Relaxed structures: amorphous Sn37In33Zr30 oxide

A learned potential made each cell by melting and quenching, and DFT then relaxed it at 0 K.

A cell of the glass, with its volume free (In12O66Sn13Zr11), relaxed in r2SCAN+rVV10:
102
Lattice="11.0292 0 0 0 11.0292 0 0 0 11.0292" pbc="T T T"
O 2.961 5.753 0.023
O 2.052 10.672 0.027
Sn 4.955 6.049 0.058
Sn 10.779 3.494 0.222
O 1.077 7.687 0.69
O 10.245 10.789 0.676
O 4.796 0.909 0.761
O 6.804 6.558 0.773
Zr 2.672 1.341 0.945
O 6.761 9.651 0.881
Zr 2.784 8.945 0.985
O 5.245 4.271 1.125
O 4.579 7.804 1.16
O 1.309 4.123 1.25
O 6.914 2.224 1.419
O 9.629 2.564 1.544
O 9.205 5.33 1.586
Sn 1.864 6.113 1.745
Zr 6.341 0.31 1.996
Sn 6.351 8.027 2.132
Sn 10.244 0.832 2.432
O 1.094 1.508 2.413
In 8.037 3.689 2.393
O 3.189 10.574 2.354
O 8.36 0.044 2.659
O 2.448 7.861 2.739
O 8.332 7.908 2.754
O 3.273 2.409 2.857
In 4.791 3.906 3.143
O 3.174 5.272 3.09
O 0.496 5.566 3.169
Sn 9.754 6.465 3.208
O 6.631 4.872 3.357
Zr 1.446 3.508 3.46
O 6.286 9.544 3.479
O 5.446 1.025 3.619
O 5.504 7.116 3.861
Sn 3.518 0.611 3.968
O 10.784 2.905 4.212
Zr 8.654 9.592 4.241
O 10.299 10.924 4.24
O 8.116 2.69 4.282
O 10.267 8.079 4.31
In 3.411 7.084 4.385
O 8.853 5.467 4.721
Sn 6.889 6.043 4.952
O 5.198 3.143 5.068
O 2.258 4.016 5.197
In 6.667 1.618 5.257
O 2.335 1.296 5.432
O 1.582 6.881 5.37
O 7.368 10.64 5.458
Zr 9.478 3.505 5.586
O 7.524 7.914 5.597
Sn 5.838 9.22 5.566
O 4.287 10.586 5.562
O 4.346 7.933 6.131
Sn 0.256 8.181 6.066
O 1.389 9.823 6.079
In 10.794 0.279 6.306
In 3.662 2.967 6.359
O 9.643 9.484 6.406
O 10.835 4.62 6.62
O 5.954 5.493 6.58
O 9.553 1.836 6.765
In 1.738 5.384 6.793
Sn 2.741 0.004 7.058
O 6.789 1.622 7.318
O 8.354 4.059 7.387
O 10.448 7.185 7.618
O 6.302 9.268 7.638
O 3.994 1.465 7.748
O 3.386 4.502 7.655
In 8.339 8.362 7.749
O 2.266 7.238 7.901
O 1.068 0.668 8.008
In 5.637 0.175 8.336
Zr 4.076 8.003 8.28
Sn 6.522 5.029 8.398
Zr 9.968 5.2 8.365
O 3.857 10.003 8.354
Zr 8.359 2.12 8.536
O 8.091 6.267 8.742
O 1.029 5.099 8.932
O 5.441 6.86 9.247
O 9.491 0.56 9.261
O 0.343 9.228 9.297
O 7.152 3.454 9.605
O 9.772 3.506 9.586
In 2.775 4.168 9.594
Zr 1.04 7.445 9.595
O 5.009 4.457 9.678
O 8.502 8.673 9.797
Sn 0.368 0.102 9.901
O 6.883 0.872 9.887
O 3.013 8.244 10.096
O 10.39 6.214 10.245
O 3.513 2.587 10.604
O 0.92 1.951 10.671
In 8.356 10.468 10.731
In 8.572 6.862 10.845
Zr 5.625 2.676 10.861

A cell of the glass, with its volume free (In12O64Sn13Zr10), relaxed in r2SCAN+rVV10:
99
Lattice="10.7709 0 0 0 10.7709 0 0 0 10.7709" pbc="T T T"
O 6.654 7.249 0.041
O 1.94 0.636 0.106
O 2.693 3.269 0.204
O 5.604 4.357 0.507
O 8.804 9.793 0.629
O 5.915 9.858 0.577
O 8.134 4.07 0.71
O 6.783 1.603 1.013
O 2.07 8.515 1.098
Sn 5.249 7.971 1.247
In 9.965 5.235 1.27
O 3.94 6.402 1.416
O 1.343 6.026 1.475
O 9.889 1.594 1.676
O 4.075 1.209 1.819
O 0.38 10.013 1.771
Zr 2.529 10.524 1.835
Zr 6.672 3.541 2.081
O 9.653 7.07 2.098
Sn 5.816 0.222 2.256
Zr 0.658 8.012 2.55
Sn 9.327 10.584 2.499
O 4.388 9.422 2.577
O 9.916 4.011 2.934
O 6.331 7.396 2.902
Sn 2.859 5.65 2.95
O 1.909 1.302 3.087
Sn 0.318 2.453 3.226
O 4.879 4.138 3.205
O 2.161 3.834 3.257
O 7.445 4.999 3.314
O 7.465 10.436 3.285
Zr 3.657 2.391 3.576
In 8.308 7.452 3.643
O 7.56 2.424 3.7
O 9.825 8.955 3.713
O 1.995 9.427 3.756
O 1.428 6.705 3.917
O 5.304 1.179 4
O 10.127 0.831 4.125
O 4.04 6.836 4.224
Zr 5.821 5.728 4.461
Zr 8.748 3.756 4.686
In 3.944 8.937 4.713
O 9.408 5.859 5.034
O 0.088 3.35 5.146
Zr 7.091 0.862 5.165
In 0.628 10.2 5.21
O 2.987 2.133 5.485
O 7.171 7.274 5.501
O 5.773 9.833 5.522
In 0.665 6.112 5.67
O 7.232 4.616 5.895
O 4.743 4.917 5.902
O 0.261 8.371 6.117
O 8.408 2.274 6.22
O 3.119 9.925 6.422
O 8.187 10.322 6.442
O 2.084 4.848 6.55
O 5.849 1.701 6.562
Sn 1.422 2.872 6.602
O 0.552 0.912 6.707
Sn 8.334 6.061 6.809
In 3.962 1.03 7.047
Sn 6.772 8.847 6.961
O 4.993 7.749 7.314
Zr 3.847 5.812 7.382
O 10.286 6.291 7.447
O 2.46 7.343 7.431
In 9.413 0.935 7.608
In 6.785 3.207 7.622
Sn 0.572 8.043 8.042
O 7.75 7.443 8.083
O 2.714 2.343 8.207
O 0.289 3.304 8.208
Sn 3.576 8.93 8.266
O 8.286 4.599 8.353
O 5.527 4.8 8.516
O 4.584 10.601 8.693
O 1.728 9.443 8.919
O 7.063 9.68 8.879
O 7.868 1.635 9.02
O 9.884 9.06 8.992
In 10.387 5.062 9.108
O 5.343 2.261 9.232
O 3.175 5.383 9.349
O 10.442 1.127 9.552
O 0.825 6.807 9.66
Zr 6.197 0.509 9.801
Sn 1.368 2.334 9.823
Sn 4.269 3.767 9.933
In 7.089 5.368 10.025
O 4.013 8.038 10.106
Zr 8.234 8.367 10.066
O 9.052 6.358 10.273
In 0.317 10.089 10.414
In 8.972 2.258 10.728
O 10.682 3.688 10.719
Sn 2.511 6.807 10.706

A cell of the glass, with its volume free (In12O66Sn13Zr11), relaxed in r2SCAN+rVV10:
102
Lattice="10.8474 0 0 0 10.8474 0 0 0 10.8474" pbc="T T T"
O 3.852 9.88 0.046
O 9.004 6.261 0.081
Sn 2.326 5.677 0.448
O 8.33 3.484 0.483
In 2.04 8.807 0.613
O 6.128 8.907 0.886
Sn 9.805 4.635 1.165
O 3.827 4.441 1.301
O 6.534 5.141 1.334
O 7.306 1.142 1.415
Zr 0.722 1.598 1.358
In 5.363 6.822 1.442
O 4.745 1.629 1.601
O 3.277 7.357 1.602
Sn 5.307 10.57 1.614
O 1.415 10.526 1.729
Zr 6.309 3.207 1.824
O 8.777 8.621 1.839
O 9.901 0.781 2.254
O 10.666 3.207 2.282
O 1.54 5.264 2.354
O 0.718 7.835 2.559
In 10.486 9.622 2.624
O 2.207 2.179 2.716
O 9.312 5.657 2.709
O 3.856 9.938 2.914
Sn 3.163 4.317 3.231
O 6.003 7.372 3.317
O 6.579 10.359 3.274
O 7.66 3.016 3.369
Zr 8.143 0.952 3.535
O 5.026 3.531 3.627
In 2.643 7.909 3.608
Sn 2.511 0.396 3.664
In 7.753 8.4 3.701
Zr 10.596 6.491 3.872
O 3.777 6.08 4.084
O 1.254 9.78 4.25
In 0.156 2.955 4.318
O 9.148 10.002 4.265
O 2.067 3.856 4.881
O 9.076 7.191 4.946
O 3.88 0.947 5.022
O 6.856 1.333 5.109
Sn 6.462 3.353 5.118
In 5.427 10.445 5.111
O 1.376 1.387 5.244
O 9.608 1.625 5.166
O 10.467 4.833 5.166
Sn 5.297 6.918 5.185
O 1.454 6.976 5.262
O 3.772 8.671 5.257
O 6.601 5.403 5.409
O 6.522 8.607 5.502
In 10.76 10.612 5.69
Zr 3.053 2.438 6.225
O 8.013 3.659 6.422
Zr 1.232 5.295 6.502
O 5.092 2.766 6.569
Zr 8.518 5.705 6.586
Sn 2.613 8.23 6.885
O 3.017 4.34 7.051
O 4.494 6.983 7.064
O 9.194 10.125 7.122
O 6.012 10.576 7.121
In 9.348 2.345 7.212
O 0.999 9.431 7.157
Zr 7.471 9.12 7.328
O 10.458 6.306 7.363
O 7.543 7.134 7.439
O 0.337 3.632 7.525
O 2.483 1.624 7.972
In 6.065 1.604 7.994
O 2.102 6.58 7.954
O 10.729 1.144 8.218
O 3.654 9.32 8.262
Sn 3.926 5.521 8.389
O 5.713 4.759 8.627
O 8.73 4.978 8.676
O 7.95 1.854 8.78
Zr 10.474 10.007 8.782
Sn 1.041 2.741 9.154
O 6.917 9.307 9.243
Sn 3.036 0.105 9.283
O 9.594 8.197 9.281
Sn 10.328 6.274 9.359
O 4.705 1.166 9.458
O 2.738 4.213 9.699
In 5.059 8.454 9.67
O 1.335 10.028 9.855
Zr 7.115 4.94 10.02
O 3.913 6.642 10.11
O 6.575 6.954 10.329
O 9.118 10.432 10.382
O 0.338 4.632 10.459
O 2.166 1.719 10.58
O 10.46 2.111 10.569
O 6.085 3.142 10.594
O 1.072 7.107 10.577
Sn 8.511 1.492 10.687
In 4.051 2.772 10.705
Zr 8.118 8.358 10.796

A cell of the glass, with its volume free (In12O66Sn13Zr11), relaxed in r2SCAN+rVV10:
102
Lattice="11.0083 0 0 0 11.0083 0 0 0 11.0083" pbc="T T T"
O 10.113 0.421 0.064
Sn 0.776 1.43 0.059
O 5.048 7.215 0.224
O 7.662 0.525 0.281
O 2.712 4.731 0.265
O 10.495 7.644 0.485
O 5.567 2.352 0.74
O 2.325 8.108 0.684
In 9.369 3.832 0.853
O 1.706 10.744 0.936
Sn 6.196 5.672 1.041
O 2.29 2.259 1.124
In 4.16 8.95 1.077
Zr 8.432 8.058 1.243
Sn 0.667 9.086 1.37
O 4.615 10.923 1.63
O 9.799 9.613 1.889
Zr 8.667 0.338 2.042
O 9.802 2.108 1.974
O 7.484 4.183 2.078
O 7.318 9.548 2.116
O 4.871 4.658 2.191
In 2.765 4.135 2.337
O 10.197 5.251 2.286
Sn 2.888 0.772 2.398
O 7.24 6.746 2.435
Sn 5.971 2.851 2.64
O 6.87 1.044 2.845
O 3.926 2.37 3.145
O 4.611 8.44 3.078
O 2.301 6.056 3.167
O 1.057 8.519 3.271
Sn 0.36 6.575 3.393
O 1.157 0.626 3.468
Zr 5.887 10.047 3.516
Zr 8.474 5.453 3.552
O 9.5 7.431 3.584
In 10.733 2.217 3.754
O 1.337 3.593 3.782
O 3.624 10.853 4.096
O 9.272 0.214 4.235
O 8.772 3.574 4.448
In 3.641 7.151 4.361
O 5.83 3.21 4.636
O 6.977 8.726 4.725
In 1.737 10.208 4.942
O 5.958 0.163 5.14
In 4.389 1.655 5.134
O 10.876 5.563 5.08
In 9.13 9.131 5.059
O 7.642 5.73 5.372
O 2.568 8.39 5.66
O 0.006 2.313 5.807
Sn 1.273 4.005 5.757
O 5.005 6.433 5.785
Zr 7.327 3.623 5.962
O 10.954 10.153 6.122
O 3.13 3.114 6.225
O 2.509 5.68 6.181
Zr 9.505 0.934 6.28
Sn 6.716 7.472 6.316
O 8.771 7.652 6.536
O 7.708 1.765 6.598
O 2.235 0.39 6.786
O 8.364 10.279 6.833
Zr 9.733 5.882 6.853
Sn 6.48 10.971 7.047
O 4.884 1.228 7.167
Sn 4.19 5.012 7.175
O 0.171 7.339 7.394
Sn 2.159 7.443 7.382
O 5.872 9.053 7.403
O 5.911 4.142 7.495
O 8.539 4.351 7.455
O 0.354 4.459 7.465
Zr 3.178 1.725 8.006
Zr 0.796 10.528 8.042
O 10.067 0.78 8.238
O 6.723 6.699 8.215
O 3.752 6.628 8.393
O 2 9.021 8.57
O 3.092 3.803 8.688
O 6.884 0.307 8.989
O 9.485 6.018 8.976
O 1.547 1.116 9.239
Zr 7.528 4.962 9.183
O 10.412 9.448 9.22
In 1.103 4.367 9.365
Sn 10.635 7.523 9.448
In 6.221 8.291 9.416
O 1.303 6.416 9.54
Zr 8.811 10.803 9.623
O 4.213 1.463 9.75
O 8.234 3.511 10.258
O 5.655 4.822 10.261
O 5.052 9.719 10.339
O 8.052 8.932 10.378
In 3.162 6.594 10.472
In 4.194 3.395 10.587
O 0.099 3.293 10.739
Sn 5.721 0.56 10.763
O 7.781 6.328 10.967

A cell of the glass, with its volume free (In12O66Sn14Zr10), relaxed in r2SCAN+rVV10:
102
Lattice="10.8363 0 0 0 10.8363 0 0 0 10.8363" pbc="T T T"
Zr 4.618 6.552 0.203
In 7.748 1.255 0.299
O 9.925 1.285 0.269
O 7.928 7.848 0.418
O 3.673 4.651 0.545
O 6.464 5.609 0.625
O 6.2 2.957 0.811
In 1.283 7.558 0.892
O 4.806 8.452 1.176
Zr 3.715 10.182 1.227
O 7.199 10.212 1.16
Sn 0.452 4.307 1.326
Sn 4.263 2.841 1.385
O 9.241 4.617 1.403
O 4.818 0.975 1.647
O 10.739 9.195 1.672
O 2.33 3.17 2.099
In 8.603 8.83 2.095
O 1.371 5.804 2.301
O 2.536 8.506 2.335
O 2.081 0.358 2.391
O 7.912 1.654 2.388
O 4.459 6.269 2.427
O 10.737 2.773 2.558
In 6.826 6.023 2.645
In 6.404 0.319 2.945
Zr 8.767 3.305 3.006
O 8.831 6.904 3.104
O 4.549 3.665 3.322
Sn 3.038 5.077 3.257
O 4.539 10.094 3.316
Sn 1.158 9.582 3.369
Zr 1.448 1.98 3.645
Zr 4.332 8.078 3.594
O 6.332 7.71 3.705
O 7.102 4.316 3.842
O 0.041 0.311 3.937
O 8.073 9.918 3.893
O 9.906 4.422 4.406
O 0.378 7.99 4.418
O 2.015 3.889 4.483
O 5.591 1.363 4.615
O 3.167 6.647 4.645
O 8.817 2.097 4.796
Zr 9.859 6.4 4.791
O 2.544 9.36 4.939
Sn 5.688 3.356 5.02
Sn 9.266 0.205 5.114
O 2.659 1.211 5.265
Sn 4.207 10.81 5.4
O 5.027 9.01 5.547
In 7.017 8.674 5.561
O 0.49 2.425 5.87
Sn 1.831 7.685 5.913
O 8.872 7.811 6.043
O 4.235 4.34 6.14
O 0.835 5.866 6.104
Sn 9.413 3.412 6.253
O 8.801 5.312 6.344
O 7.008 3.068 6.517
Zr 1.92 3.882 6.477
O 10.536 10.354 6.524
O 7.847 10.551 6.471
O 6.206 6.57 6.551
In 1.325 0.755 7.026
O 5.204 0.576 7.125
O 3.349 7.572 7.255
Zr 4.525 5.979 7.435
Sn 7.08 1.282 7.619
O 9.08 1.928 7.633
Sn 7.896 6.548 7.599
O 0.803 8.169 7.634
O 2.747 2.475 7.837
O 2.902 10.49 7.825
O 10.778 3.977 7.885
Zr 9.643 9.03 7.904
O 2.429 5.177 8.094
O 7.594 8.483 8.189
In 0.594 6.12 8.468
O 9.591 6.98 8.642
Sn 4.1 1.069 8.783
O 5.757 2.317 8.908
O 0.619 0.984 9.016
In 3.252 8.767 9.006
O 7.703 5.334 9.125
O 4.874 5.019 9.168
O 7.435 0.196 9.314
Sn 10.179 2.523 9.32
O 5.181 7.643 9.351
In 2.781 3.82 9.636
O 10.022 9.413 9.758
Zr 6.483 3.947 9.947
O 8.349 3.006 10.006
In 6.621 9.148 10.044
O 4.577 10.288 10.007
O 2.708 7.098 10.273
O 0.797 3.51 10.394
O 3.408 2.006 10.466
O 0.142 6.086 10.737
In 8.847 6.14 10.702
O 2.038 9.701 10.747
Sn 0.315 10.655 10.73
